Relaxed surfaces of BaCu2Sb2 (I4/mmm)

Miller indices refer to the conventional cell with roughly a = 4.6 Å, c = 32.2 Å. A slab's termination, or an adsorbate's site, needn't be the most stable one. Unless it was free, the lattice is the bulk crystal's, which may come from another functional.

A (118) slab (24 Ba, 48 Cu and 48 Sb atoms), relaxed in r2SCAN with the first 46 atoms held:
120
Lattice="13.2086 0 0 3.3022 21.0056 0 0 0 26.0704" pbc="T T F"
Ba 3.302 4.192 11.29
Ba 9.906 4.192 11.29
Cu 6.604 9.508 11.343
Cu 13.209 9.508 11.343
Sb 3.302 20.076 11.395
Sb 9.906 20.076 11.395
Sb 1.651 7.388 11.751
Sb 4.953 7.388 11.751
Sb 8.255 7.388 11.751
Sb 11.558 7.388 11.751
Sb 6.604 15.706 12.108
Sb 13.209 15.706 12.108
Cu 6.604 5.268 12.16
Cu 13.209 5.268 12.16
Ba 3.302 10.584 12.212
Ba 9.906 10.584 12.212
Cu 4.953 13.674 12.588
Cu 8.255 13.674 12.588
Cu 11.558 13.674 12.588
Cu 14.86 13.674 12.588
Sb 6.604 11.579 13.017
Sb 13.209 11.579 13.017
Ba 3.302 16.853 13.035
Ba 9.906 16.853 13.035
Sb 3.302 1.12 13.053
Sb 9.906 1.12 13.053
Cu 4.953 20.031 13.482
Cu 8.255 20.031 13.482
Cu 11.558 20.031 13.482
Cu 14.86 20.031 13.482
Ba 6.604 2.116 13.858
Ba 13.209 2.116 13.858
Cu 3.302 7.432 13.91
Cu 9.906 7.432 13.91
Sb 6.604 17.999 13.963
Sb 13.209 17.999 13.963
Sb 1.651 5.312 14.319
Sb 4.953 5.312 14.319
Sb 8.255 5.312 14.319
Sb 11.558 5.312 14.319
Cu 3.302 3.192 14.728
Cu 9.906 3.192 14.728
Sb 3.302 13.63 14.675
Sb 9.906 13.63 14.675
Ba 6.604 8.508 14.78
Ba 13.209 8.508 14.78
Sb 3.3 5.092 7.906
Sb 9.909 5.094 7.907
Ba 13.209 0.184 8.066
Ba 6.602 6.111 8.519
Ba 13.211 6.111 8.532
Sb 3.337 0.77 8.65
Sb 9.872 0.769 8.647
Cu 2.031 2.998 8.823
Cu 4.599 3.017 8.835
Cu 8.611 3.017 8.834
Cu 11.177 2.997 8.821
Sb 1.618 9.325 9.086
Sb 4.987 9.323 9.084
Sb 8.213 9.313 9.082
Sb 11.6 9.316 9.081
Cu 9.906 11.237 9.222
Cu 3.303 11.26 9.225
Sb 9.907 17.724 9.509
Sb 3.303 17.769 9.458
Cu 3.301 7.237 9.554
Cu 9.908 7.235 9.556
Ba 6.604 12.55 9.633
Ba 13.209 12.55 9.634
Sb 3.302 13.539 10.371
Sb 9.905 13.509 10.377
Cu 4.618 15.758 10.443
Cu 15.195 15.758 10.443
Sb 13.208 3.13 10.462
Sb 6.605 3.154 10.49
Cu 8.601 15.723 10.485
Cu 11.212 15.721 10.486
Ba 6.65 18.87 10.453
Ba 13.164 18.869 10.452
Cu 4.888 1.102 10.73
Cu 8.325 1.102 10.732
Cu 1.817 1.094 10.792
Cu 11.389 1.092 10.791
Cu 5.019 11.598 15.34
Cu 8.09 11.606 15.278
Cu 11.726 11.608 15.279
Cu 14.79 11.598 15.339
Sb 3.301 9.546 15.581
Sb 9.907 9.569 15.608
Ba 6.559 14.836 15.617
Ba 13.254 14.836 15.618
Cu 8.59 17.947 15.628
Cu 11.223 17.947 15.628
Cu 4.608 17.983 15.586
Cu 15.206 17.984 15.585
Sb 3.304 20.197 15.694
Sb 9.907 20.166 15.699
Ba 9.906 0.15 16.437
Ba 3.303 0.15 16.437
Cu 6.606 5.463 16.517
Cu 13.207 5.464 16.514
Sb 9.906 15.936 16.612
Sb 3.301 15.981 16.561
Cu 6.603 1.44 16.845
Cu 13.209 1.463 16.848
Sb 1.694 3.387 16.988
Sb 4.919 3.377 16.986
Sb 8.289 3.375 16.985
Sb 11.515 3.384 16.99
Cu 5.307 9.683 17.235
Cu 7.875 9.702 17.248
Cu 11.938 9.703 17.249
Cu 14.505 9.683 17.236
Sb 6.569 11.93 17.421
Sb 13.243 11.93 17.423
Ba 9.904 6.589 17.538
Ba 3.305 6.589 17.551
Ba 9.906 12.516 18.005
Sb 6.607 7.608 18.165
Sb 13.206 7.606 18.164

A (118) slab with H added as an adsorbate (24 Ba, 48 Cu, 1 H and 48 Sb atoms), relaxed in r2SCAN with the first 63 atoms held:
121
Lattice="13.2086 0 0 3.3022 21.0056 0 0 0 26.0704" pbc="T T F"
Sb 3.3 5.092 6.656
Sb 9.909 5.094 6.657
Ba 13.209 0.184 6.816
Ba 6.602 6.111 7.269
Ba 13.211 6.111 7.282
Sb 3.337 0.77 7.4
Sb 9.872 0.769 7.397
Cu 2.031 2.998 7.573
Cu 4.599 3.017 7.585
Cu 8.611 3.017 7.584
Cu 11.177 2.997 7.571
Sb 1.618 9.325 7.836
Sb 4.987 9.323 7.834
Sb 8.213 9.313 7.832
Sb 11.6 9.316 7.831
Cu 9.906 11.237 7.972
Cu 3.303 11.26 7.975
Sb 3.303 17.769 8.208
Cu 3.301 7.237 8.304
Cu 9.908 7.235 8.306
Sb 9.907 17.724 8.259
Ba 6.604 12.55 8.383
Ba 13.209 12.55 8.384
Sb 3.302 13.539 9.121
Sb 9.905 13.509 9.127
Sb 13.208 3.13 9.212
Sb 6.605 3.154 9.24
Cu 8.601 15.723 9.235
Cu 11.212 15.721 9.236
Cu 4.618 15.758 9.193
Cu 15.195 15.758 9.193
Ba 6.65 18.87 9.203
Ba 13.164 18.869 9.202
Cu 1.817 1.094 9.542
Cu 4.888 1.102 9.48
Cu 8.325 1.102 9.482
Cu 11.389 1.092 9.541
Ba 3.302 4.192 10.04
Ba 9.906 4.192 10.04
Cu 6.604 9.508 10.093
Cu 13.209 9.508 10.093
Sb 3.302 20.076 10.145
Sb 9.906 20.076 10.145
Sb 1.651 7.388 10.501
Sb 4.953 7.388 10.501
Sb 8.255 7.388 10.501
Sb 11.558 7.388 10.501
Cu 6.604 5.268 10.91
Cu 13.209 5.268 10.91
Sb 6.604 15.706 10.858
Sb 13.209 15.706 10.858
Ba 3.302 10.584 10.962
Ba 9.906 10.584 10.962
Cu 4.953 13.674 11.338
Cu 8.255 13.674 11.338
Cu 11.558 13.674 11.338
Cu 14.86 13.674 11.338
Sb 3.302 1.12 11.803
Sb 9.906 1.12 11.803
Sb 6.604 11.579 11.767
Sb 13.209 11.579 11.767
Ba 3.302 16.853 11.785
Ba 9.906 16.853 11.785
Cu 4.857 20.079 12.328
Cu 8.414 20.072 12.326
Cu 11.396 20.074 12.328
Cu 14.958 20.08 12.329
Ba 6.604 2.173 12.531
Ba 13.209 2.181 12.545
Cu 3.297 7.445 12.733
Cu 9.909 7.436 12.738
Sb 6.637 18.141 12.728
Sb 13.175 18.147 12.731
Sb 1.706 5.292 13.082
Sb 11.504 5.29 13.082
Sb 4.934 5.304 13.15
Sb 8.272 5.306 13.151
Ba 13.217 8.447 13.448
Ba 6.594 8.453 13.389
Sb 3.301 13.631 13.489
Sb 9.904 13.624 13.451
Cu 3.309 3.204 13.597
Cu 9.898 3.204 13.595
Cu 8.057 11.613 14.029
Cu 11.784 11.639 14.036
Cu 5.067 11.616 14.055
Cu 14.712 11.637 14.06
Sb 3.3 9.595 14.299
Sb 9.908 9.599 14.322
Cu 4.624 18.046 14.314
Cu 15.193 18.047 14.314
Ba 6.559 14.888 14.36
Ba 13.253 14.918 14.36
Cu 8.596 18.006 14.394
Cu 11.212 18.01 14.393
Sb 3.303 20.242 14.518
Sb 9.903 20.229 14.564
Cu 13.21 5.156 15.093
Ba 3.3 0.177 15.214
Ba 9.907 0.175 15.211
Cu 6.607 5.507 15.323
Sb 3.306 16.056 15.305
Sb 9.903 15.978 15.357
Cu 6.602 1.526 15.598
Cu 13.211 1.499 15.623
Sb 4.912 3.424 15.808
Sb 8.297 3.418 15.809
H 13.143 6.691 15.837
Sb 1.744 3.342 15.864
Sb 11.466 3.339 15.86
Cu 5.32 9.703 15.914
Cu 7.861 9.729 15.914
Cu 14.522 9.835 15.918
Cu 11.922 9.863 15.926
Sb 6.554 11.954 16.171
Sb 13.253 12.055 16.221
Ba 3.299 6.665 16.292
Ba 9.914 6.656 16.281
Ba 9.893 12.56 16.747
Sb 6.611 7.665 16.891
Sb 13.198 7.998 17.164

A (118) slab with H added as an adsorbate (24 Ba, 48 Cu, 1 H and 48 Sb atoms), relaxed in r2SCAN with the first 63 atoms held:
121
Lattice="13.2086 0 0 3.3022 21.0056 0 0 0 26.0704" pbc="T T F"
Sb 3.3 5.092 6.656
Sb 9.909 5.094 6.657
Ba 13.209 0.184 6.816
Ba 6.602 6.111 7.269
Ba 13.211 6.111 7.282
Sb 3.337 0.77 7.4
Sb 9.872 0.769 7.397
Cu 2.031 2.998 7.573
Cu 4.599 3.017 7.585
Cu 8.611 3.017 7.584
Cu 11.177 2.997 7.571
Sb 1.618 9.325 7.836
Sb 4.987 9.323 7.834
Sb 8.213 9.313 7.832
Sb 11.6 9.316 7.831
Cu 9.906 11.237 7.972
Cu 3.303 11.26 7.975
Sb 3.303 17.769 8.208
Cu 3.301 7.237 8.304
Cu 9.908 7.235 8.306
Sb 9.907 17.724 8.259
Ba 6.604 12.55 8.383
Ba 13.209 12.55 8.384
Sb 3.302 13.539 9.121
Sb 9.905 13.509 9.127
Sb 13.208 3.13 9.212
Sb 6.605 3.154 9.24
Cu 8.601 15.723 9.235
Cu 11.212 15.721 9.236
Cu 4.618 15.758 9.193
Cu 15.195 15.758 9.193
Ba 6.65 18.87 9.203
Ba 13.164 18.869 9.202
Cu 1.817 1.094 9.542
Cu 4.888 1.102 9.48
Cu 8.325 1.102 9.482
Cu 11.389 1.092 9.541
Ba 3.302 4.192 10.04
Ba 9.906 4.192 10.04
Cu 6.604 9.508 10.093
Cu 13.209 9.508 10.093
Sb 3.302 20.076 10.145
Sb 9.906 20.076 10.145
Sb 1.651 7.388 10.501
Sb 4.953 7.388 10.501
Sb 8.255 7.388 10.501
Sb 11.558 7.388 10.501
Cu 6.604 5.268 10.91
Cu 13.209 5.268 10.91
Sb 6.604 15.706 10.858
Sb 13.209 15.706 10.858
Ba 3.302 10.584 10.962
Ba 9.906 10.584 10.962
Cu 4.953 13.674 11.338
Cu 8.255 13.674 11.338
Cu 11.558 13.674 11.338
Cu 14.86 13.674 11.338
Sb 3.302 1.12 11.803
Sb 9.906 1.12 11.803
Sb 6.604 11.579 11.767
Sb 13.209 11.579 11.767
Ba 3.302 16.853 11.785
Ba 9.906 16.853 11.785
Cu 11.498 20.116 12.227
Cu 4.921 20.024 12.338
Cu 8.336 20.088 12.263
Cu 14.915 20.069 12.327
Ba 6.596 2.179 12.509
Ba 13.222 2.168 12.517
Cu 3.302 7.43 12.742
Cu 9.91 7.423 12.743
Sb 6.697 18.082 12.691
Sb 13.136 18.116 12.757
Sb 1.684 5.284 13.133
Sb 4.929 5.295 13.139
Sb 8.28 5.298 13.137
Sb 11.539 5.293 13.13
Ba 6.595 8.448 13.388
Ba 13.224 8.45 13.39
Sb 9.917 13.61 13.444
Sb 3.309 13.631 13.488
Cu 3.315 3.191 13.58
Cu 9.908 3.209 13.573
Cu 8.06 11.617 14.024
Cu 11.758 11.602 14.029
Cu 5.075 11.62 14.059
Cu 14.754 11.611 14.058
Sb 3.307 9.58 14.306
Sb 9.912 9.583 14.328
Cu 4.636 18.062 14.257
Cu 15.184 18.063 14.301
Ba 6.567 14.948 14.444
Ba 13.262 14.873 14.368
Cu 11.125 17.947 14.419
Sb 9.947 20.215 14.384
Sb 3.308 20.255 14.486
Cu 8.461 18.047 14.758
Ba 9.918 0.181 15.202
Ba 3.357 0.033 15.274
Cu 6.604 5.486 15.306
Cu 13.214 5.483 15.292
Sb 3.307 16.081 15.287
Sb 9.912 15.902 15.377
Cu 6.626 1.47 15.531
Cu 13.237 1.528 15.574
Sb 1.719 3.417 15.787
Sb 4.931 3.385 15.776
Sb 8.291 3.402 15.776
Sb 11.522 3.41 15.778
H 7.434 18.527 15.844
Cu 5.328 9.714 15.909
Cu 7.866 9.729 15.908
Cu 11.958 9.717 15.915
Cu 14.498 9.698 15.914
Sb 13.258 11.944 16.172
Sb 6.57 11.961 16.171
Ba 3.311 6.647 16.337
Ba 9.909 6.64 16.319
Ba 9.917 12.511 16.753
Sb 13.211 7.649 16.872
Sb 6.612 7.665 16.873

A (118) slab with H added as an adsorbate (24 Ba, 48 Cu, 1 H and 48 Sb atoms), relaxed in r2SCAN with the first 63 atoms held:
121
Lattice="13.2086 0 0 3.3022 21.0056 0 0 0 26.0704" pbc="T T F"
Sb 3.3 5.092 6.656
Sb 9.909 5.094 6.657
Ba 13.209 0.184 6.816
Ba 6.602 6.111 7.269
Ba 13.211 6.111 7.282
Sb 3.337 0.77 7.4
Sb 9.872 0.769 7.397
Cu 2.031 2.998 7.573
Cu 4.599 3.017 7.585
Cu 8.611 3.017 7.584
Cu 11.177 2.997 7.571
Sb 1.618 9.325 7.836
Sb 4.987 9.323 7.834
Sb 8.213 9.313 7.832
Sb 11.6 9.316 7.831
Cu 9.906 11.237 7.972
Cu 3.303 11.26 7.975
Sb 3.303 17.769 8.208
Cu 3.301 7.237 8.304
Cu 9.908 7.235 8.306
Sb 9.907 17.724 8.259
Ba 6.604 12.55 8.383
Ba 13.209 12.55 8.384
Sb 3.302 13.539 9.121
Sb 9.905 13.509 9.127
Sb 13.208 3.13 9.212
Sb 6.605 3.154 9.24
Cu 8.601 15.723 9.235
Cu 11.212 15.721 9.236
Cu 4.618 15.758 9.193
Cu 15.195 15.758 9.193
Ba 6.65 18.87 9.203
Ba 13.164 18.869 9.202
Cu 1.817 1.094 9.542
Cu 4.888 1.102 9.48
Cu 8.325 1.102 9.482
Cu 11.389 1.092 9.541
Ba 3.302 4.192 10.04
Ba 9.906 4.192 10.04
Cu 6.604 9.508 10.093
Cu 13.209 9.508 10.093
Sb 3.302 20.076 10.145
Sb 9.906 20.076 10.145
Sb 1.651 7.388 10.501
Sb 4.953 7.388 10.501
Sb 8.255 7.388 10.501
Sb 11.558 7.388 10.501
Cu 6.604 5.268 10.91
Cu 13.209 5.268 10.91
Sb 6.604 15.706 10.858
Sb 13.209 15.706 10.858
Ba 3.302 10.584 10.962
Ba 9.906 10.584 10.962
Cu 4.953 13.674 11.338
Cu 8.255 13.674 11.338
Cu 11.558 13.674 11.338
Cu 14.86 13.674 11.338
Sb 3.302 1.12 11.803
Sb 9.906 1.12 11.803
Sb 6.604 11.579 11.767
Sb 13.209 11.579 11.767
Ba 3.302 16.853 11.785
Ba 9.906 16.853 11.785
Cu 11.394 20.045 12.324
Cu 14.953 20.073 12.3
Cu 4.789 20.046 12.356
Cu 8.499 20.039 12.359
Ba 6.61 2.148 12.53
Ba 13.203 2.153 12.531
Sb 13.19 18.135 12.494
Cu 3.303 7.432 12.74
Cu 9.904 7.424 12.745
Sb 6.653 18.167 12.677
Sb 1.672 5.291 13.127
Sb 4.931 5.289 13.134
Sb 8.274 5.292 13.136
Sb 11.537 5.294 13.128
Ba 6.593 8.45 13.389
Ba 13.219 8.452 13.389
Sb 9.906 13.646 13.455
Sb 3.302 13.662 13.501
Cu 3.299 3.2 13.578
Cu 9.908 3.204 13.579
Cu 8.068 11.626 14.019
Cu 11.747 11.616 14.023
Cu 5.057 11.63 14.052
Cu 14.754 11.618 14.054
Sb 3.305 9.587 14.309
Sb 9.904 9.59 14.331
Cu 4.692 18.075 14.288
Ba 6.552 14.935 14.387
Ba 13.257 14.891 14.383
Cu 8.567 18.003 14.385
Sb 3.186 20.116 14.548
Sb 9.999 20.114 14.596
Cu 11.773 18.03 14.697
Cu 14.609 18.025 14.681
Ba 3.294 0.138 15.178
Ba 9.904 0.172 15.297
Cu 6.598 5.487 15.3
Cu 13.212 5.477 15.29
Sb 9.99 16.065 15.32
Sb 3.247 16.187 15.264
Cu 6.594 1.461 15.556
Cu 13.21 1.453 15.552
H 13.197 18.377 15.568
Sb 1.672 3.387 15.776
Sb 4.925 3.391 15.776
Sb 8.265 3.409 15.772
Sb 11.545 3.405 15.775
Cu 5.327 9.719 15.912
Cu 7.856 9.738 15.913
Cu 11.951 9.725 15.913
Cu 14.49 9.704 15.912
Sb 13.25 11.95 16.166
Sb 6.563 11.975 16.155
Ba 3.305 6.639 16.324
Ba 9.902 6.635 16.312
Ba 9.908 12.552 16.741
Sb 6.606 7.664 16.869
Sb 13.205 7.653 16.866

A (118) slab with H added as an adsorbate (24 Ba, 48 Cu, 1 H and 48 Sb atoms), relaxed in r2SCAN with the first 63 atoms held:
121
Lattice="13.2086 0 0 3.3022 21.0056 0 0 0 26.0704" pbc="T T F"
Sb 3.3 5.092 6.656
Sb 9.909 5.094 6.657
Ba 13.209 0.184 6.816
Ba 6.602 6.111 7.269
Ba 13.211 6.111 7.282
Sb 3.337 0.77 7.4
Sb 9.872 0.769 7.397
Cu 2.031 2.998 7.573
Cu 4.599 3.017 7.585
Cu 8.611 3.017 7.584
Cu 11.177 2.997 7.571
Sb 1.618 9.325 7.836
Sb 4.987 9.323 7.834
Sb 8.213 9.313 7.832
Sb 11.6 9.316 7.831
Cu 9.906 11.237 7.972
Cu 3.303 11.26 7.975
Sb 3.303 17.769 8.208
Cu 3.301 7.237 8.304
Cu 9.908 7.235 8.306
Sb 9.907 17.724 8.259
Ba 6.604 12.55 8.383
Ba 13.209 12.55 8.384
Sb 3.302 13.539 9.121
Sb 9.905 13.509 9.127
Sb 13.208 3.13 9.212
Sb 6.605 3.154 9.24
Cu 8.601 15.723 9.235
Cu 11.212 15.721 9.236
Cu 4.618 15.758 9.193
Cu 15.195 15.758 9.193
Ba 6.65 18.87 9.203
Ba 13.164 18.869 9.202
Cu 1.817 1.094 9.542
Cu 4.888 1.102 9.48
Cu 8.325 1.102 9.482
Cu 11.389 1.092 9.541
Ba 3.302 4.192 10.04
Ba 9.906 4.192 10.04
Cu 6.604 9.508 10.093
Cu 13.209 9.508 10.093
Sb 3.302 20.076 10.145
Sb 9.906 20.076 10.145
Sb 1.651 7.388 10.501
Sb 4.953 7.388 10.501
Sb 8.255 7.388 10.501
Sb 11.558 7.388 10.501
Cu 6.604 5.268 10.91
Cu 13.209 5.268 10.91
Sb 6.604 15.706 10.858
Sb 13.209 15.706 10.858
Ba 3.302 10.584 10.962
Ba 9.906 10.584 10.962
Cu 4.953 13.674 11.338
Cu 8.255 13.674 11.338
Cu 11.558 13.674 11.338
Cu 14.86 13.674 11.338
Sb 3.302 1.12 11.803
Sb 9.906 1.12 11.803
Sb 6.604 11.579 11.767
Sb 13.209 11.579 11.767
Ba 3.302 16.853 11.785
Ba 9.906 16.853 11.785
Cu 4.888 20.085 12.317
Cu 8.41 20.076 12.339
Cu 11.385 20.063 12.349
Cu 14.91 20.093 12.276
Ba 6.606 2.161 12.531
Ba 13.216 2.183 12.559
Cu 9.903 7.432 12.734
Sb 6.639 18.143 12.745
Sb 13.176 18.14 12.74
Cu 3.309 7.424 12.757
Sb 1.673 5.296 13.148
Sb 4.959 5.305 13.12
Sb 8.288 5.279 13.145
Sb 11.55 5.324 13.107
Ba 6.596 8.455 13.391
Ba 13.222 8.469 13.389
Cu 3.349 3.198 13.54
Sb 3.303 13.629 13.487
Sb 9.905 13.619 13.45
Cu 9.977 3.199 13.595
Cu 8.065 11.611 14.026
Cu 11.746 11.615 14.024
Cu 5.062 11.614 14.057
Cu 14.753 11.615 14.056
Sb 3.303 9.582 14.31
Sb 9.909 9.584 14.33
Cu 15.202 18.041 14.32
Cu 4.588 18.071 14.295
Ba 6.56 14.894 14.367
Ba 13.254 14.892 14.366
Cu 8.599 18.004 14.406
Cu 11.204 18.02 14.396
Sb 3.254 20.281 14.423
Sb 9.883 20.236 14.584
Ba 9.918 0.197 15.228
Ba 3.219 0.228 15.327
Cu 6.599 5.501 15.297
Cu 13.134 5.522 15.29
Sb 3.307 16.051 15.303
Sb 9.91 15.97 15.359
Cu 6.613 1.534 15.603
Sb 1.653 3.513 15.667
Sb 11.631 3.325 15.777
Sb 4.939 3.446 15.795
Sb 8.297 3.439 15.771
Cu 5.326 9.713 15.915
Cu 7.865 9.732 15.914
Cu 11.952 9.74 15.916
Cu 14.486 9.715 15.914
Cu 13.399 1.39 15.954
Sb 6.562 11.962 16.167
Sb 13.25 11.968 16.165
Ba 9.908 6.627 16.316
Ba 3.306 6.677 16.355
Ba 9.907 12.512 16.749
Sb 6.615 7.668 16.877
Sb 13.191 7.67 16.873
H 1.152 0.781 17.019

A (118) slab with CH3 added as an adsorbate (24 Ba, 1 C, 48 Cu, 3 H and 48 Sb atoms), relaxed in r2SCAN with the first 63 atoms held:
124
Lattice="13.2086 0 0 3.3022 21.0056 0 0 0 26.0704" pbc="T T F"
Sb 3.3 5.092 6.656
Sb 9.909 5.094 6.657
Ba 13.209 0.184 6.816
Ba 6.602 6.111 7.269
Ba 13.211 6.111 7.282
Sb 3.337 0.77 7.4
Sb 9.872 0.769 7.397
Cu 2.031 2.998 7.573
Cu 4.599 3.017 7.585
Cu 8.611 3.017 7.584
Cu 11.177 2.997 7.571
Sb 1.618 9.325 7.836
Sb 4.987 9.323 7.834
Sb 8.213 9.313 7.832
Sb 11.6 9.316 7.831
Cu 9.906 11.237 7.972
Cu 3.303 11.26 7.975
Sb 3.303 17.769 8.208
Cu 3.301 7.237 8.304
Cu 9.908 7.235 8.306
Sb 9.907 17.724 8.259
Ba 6.604 12.55 8.383
Ba 13.209 12.55 8.384
Sb 3.302 13.539 9.121
Sb 9.905 13.509 9.127
Sb 13.208 3.13 9.212
Sb 6.605 3.154 9.24
Cu 8.601 15.723 9.235
Cu 11.212 15.721 9.236
Cu 4.618 15.758 9.193
Cu 15.195 15.758 9.193
Ba 6.65 18.87 9.203
Ba 13.164 18.869 9.202
Cu 1.817 1.094 9.542
Cu 4.888 1.102 9.48
Cu 8.325 1.102 9.482
Cu 11.389 1.092 9.541
Ba 3.302 4.192 10.04
Ba 9.906 4.192 10.04
Cu 6.604 9.508 10.093
Cu 13.209 9.508 10.093
Sb 3.302 20.076 10.145
Sb 9.906 20.076 10.145
Sb 1.651 7.388 10.501
Sb 4.953 7.388 10.501
Sb 8.255 7.388 10.501
Sb 11.558 7.388 10.501
Cu 6.604 5.268 10.91
Cu 13.209 5.268 10.91
Sb 6.604 15.706 10.858
Sb 13.209 15.706 10.858
Ba 3.302 10.584 10.962
Ba 9.906 10.584 10.962
Cu 4.953 13.674 11.338
Cu 8.255 13.674 11.338
Cu 11.558 13.674 11.338
Cu 14.86 13.674 11.338
Sb 3.302 1.12 11.803
Sb 9.906 1.12 11.803
Sb 6.604 11.579 11.767
Sb 13.209 11.579 11.767
Ba 3.302 16.853 11.785
Ba 9.906 16.853 11.785
Cu 4.857 20.078 12.33
Cu 8.41 20.073 12.321
Cu 11.398 20.073 12.326
Cu 14.955 20.078 12.33
Ba 6.603 2.171 12.53
Ba 13.208 2.178 12.532
Cu 3.3 7.439 12.726
Cu 9.915 7.426 12.743
Sb 6.638 18.14 12.732
Sb 13.174 18.143 12.736
Sb 1.68 5.296 13.113
Sb 4.927 5.293 13.128
Sb 8.279 5.304 13.133
Sb 11.543 5.292 13.151
Ba 6.597 8.452 13.388
Ba 13.227 8.467 13.368
Sb 3.3 13.63 13.491
Sb 9.907 13.614 13.453
Cu 3.291 3.208 13.592
Cu 9.897 3.212 13.59
Cu 8.063 11.601 14.039
Cu 11.803 11.617 14.045
Cu 14.702 11.639 14.048
Cu 5.061 11.611 14.06
Sb 3.295 9.59 14.299
Cu 4.623 18.049 14.316
Cu 15.19 18.048 14.318
Sb 9.931 9.575 14.356
Ba 6.558 14.879 14.36
Ba 13.254 14.9 14.367
Cu 8.593 17.995 14.401
Cu 11.212 18 14.399
Sb 3.299 20.246 14.522
Sb 9.899 20.218 14.56
Ba 3.293 0.183 15.21
Ba 9.902 0.185 15.207
Cu 13.25 5.391 15.282
Cu 6.591 5.482 15.298
Sb 3.304 16.056 15.302
Sb 9.902 15.966 15.355
Cu 6.586 1.51 15.597
Cu 13.199 1.518 15.599
Sb 1.715 3.375 15.843
Sb 4.898 3.407 15.801
Sb 8.286 3.392 15.803
Sb 11.495 3.395 15.815
Cu 14.455 9.766 15.847
Cu 5.311 9.702 15.913
Cu 7.854 9.718 15.918
Cu 11.95 9.831 15.979
Ba 3.325 6.627 16.228
Sb 6.552 11.947 16.177
Sb 13.261 12.022 16.237
Ba 9.807 6.594 16.266
Sb 13.135 7.613 16.726
Ba 9.893 12.543 16.741
Sb 6.579 7.657 16.885
C 14.3 7.454 18.598
H 1.994 8.068 18.575
H 1.335 6.404 18.772
H 13.682 7.803 19.421

A (118) slab with CH3 added as an adsorbate (24 Ba, 1 C, 48 Cu, 3 H and 48 Sb atoms), relaxed in r2SCAN with the first 63 atoms held:
124
Lattice="13.2086 0 0 3.3022 21.0056 0 0 0 26.0704" pbc="T T F"
Sb 3.3 5.092 6.656
Sb 9.909 5.094 6.657
Ba 13.209 0.184 6.816
Ba 6.602 6.111 7.269
Ba 13.211 6.111 7.282
Sb 3.337 0.77 7.4
Sb 9.872 0.769 7.397
Cu 2.031 2.998 7.573
Cu 4.599 3.017 7.585
Cu 8.611 3.017 7.584
Cu 11.177 2.997 7.571
Sb 1.618 9.325 7.836
Sb 4.987 9.323 7.834
Sb 8.213 9.313 7.832
Sb 11.6 9.316 7.831
Cu 9.906 11.237 7.972
Cu 3.303 11.26 7.975
Sb 3.303 17.769 8.208
Cu 3.301 7.237 8.304
Cu 9.908 7.235 8.306
Sb 9.907 17.724 8.259
Ba 6.604 12.55 8.383
Ba 13.209 12.55 8.384
Sb 3.302 13.539 9.121
Sb 9.905 13.509 9.127
Sb 13.208 3.13 9.212
Sb 6.605 3.154 9.24
Cu 8.601 15.723 9.235
Cu 11.212 15.721 9.236
Cu 4.618 15.758 9.193
Cu 15.195 15.758 9.193
Ba 6.65 18.87 9.203
Ba 13.164 18.869 9.202
Cu 1.817 1.094 9.542
Cu 4.888 1.102 9.48
Cu 8.325 1.102 9.482
Cu 11.389 1.092 9.541
Ba 3.302 4.192 10.04
Ba 9.906 4.192 10.04
Cu 6.604 9.508 10.093
Cu 13.209 9.508 10.093
Sb 3.302 20.076 10.145
Sb 9.906 20.076 10.145
Sb 1.651 7.388 10.501
Sb 4.953 7.388 10.501
Sb 8.255 7.388 10.501
Sb 11.558 7.388 10.501
Cu 6.604 5.268 10.91
Cu 13.209 5.268 10.91
Sb 6.604 15.706 10.858
Sb 13.209 15.706 10.858
Ba 3.302 10.584 10.962
Ba 9.906 10.584 10.962
Cu 4.953 13.674 11.338
Cu 8.255 13.674 11.338
Cu 11.558 13.674 11.338
Cu 14.86 13.674 11.338
Sb 3.302 1.12 11.803
Sb 9.906 1.12 11.803
Sb 6.604 11.579 11.767
Sb 13.209 11.579 11.767
Ba 3.302 16.853 11.785
Ba 9.906 16.853 11.785
Cu 8.309 20.117 12.219
Cu 14.876 20.016 12.339
Cu 4.91 20.067 12.321
Cu 11.488 20.098 12.252
Ba 6.611 2.177 12.508
Ba 13.194 2.164 12.514
Cu 3.296 7.427 12.738
Cu 9.904 7.414 12.743
Sb 13.094 18.081 12.736
Sb 6.684 18.111 12.768
Sb 1.67 5.289 13.13
Sb 4.923 5.291 13.136
Sb 8.276 5.292 13.14
Sb 11.526 5.284 13.135
Ba 6.587 8.442 13.388
Ba 13.214 8.446 13.388
Sb 9.887 13.599 13.439
Sb 3.293 13.628 13.486
Cu 3.296 3.205 13.574
Cu 9.895 3.194 13.574
Cu 8.056 11.586 14.03
Cu 11.744 11.605 14.023
Cu 5.05 11.602 14.058
Cu 14.742 11.613 14.06
Cu 15.197 18.058 14.241
Sb 3.294 9.572 14.306
Sb 9.901 9.571 14.327
Cu 4.626 18.055 14.302
Ba 6.549 14.866 14.367
Ba 13.241 14.915 14.414
Cu 8.705 17.933 14.43
Sb 9.865 20.209 14.369
Sb 3.306 20.258 14.474
Cu 11.383 18.081 14.904
Ba 3.294 0.175 15.201
Ba 9.848 0.044 15.263
Cu 6.602 5.473 15.306
Cu 13.2 5.484 15.295
Sb 3.291 16.073 15.289
Sb 9.897 15.871 15.367
Cu 6.578 1.464 15.528
Cu 13.183 1.526 15.571
Sb 1.686 3.411 15.781
Sb 4.908 3.397 15.776
Sb 8.28 3.377 15.774
Sb 11.488 3.411 15.784
Cu 5.313 9.69 15.913
Cu 7.853 9.708 15.913
Cu 11.943 9.72 15.912
Cu 14.482 9.703 15.91
Sb 6.55 11.937 16.167
Sb 13.239 11.948 16.169
Ba 3.296 6.643 16.336
Ba 9.897 6.63 16.324
H 13.565 18.588 16.466
C 12.474 18.455 16.56
Ba 9.891 12.507 16.752
Sb 6.601 7.645 16.876
Sb 13.197 7.654 16.872
H 12.364 17.561 17.18
H 12.076 19.271 17.183
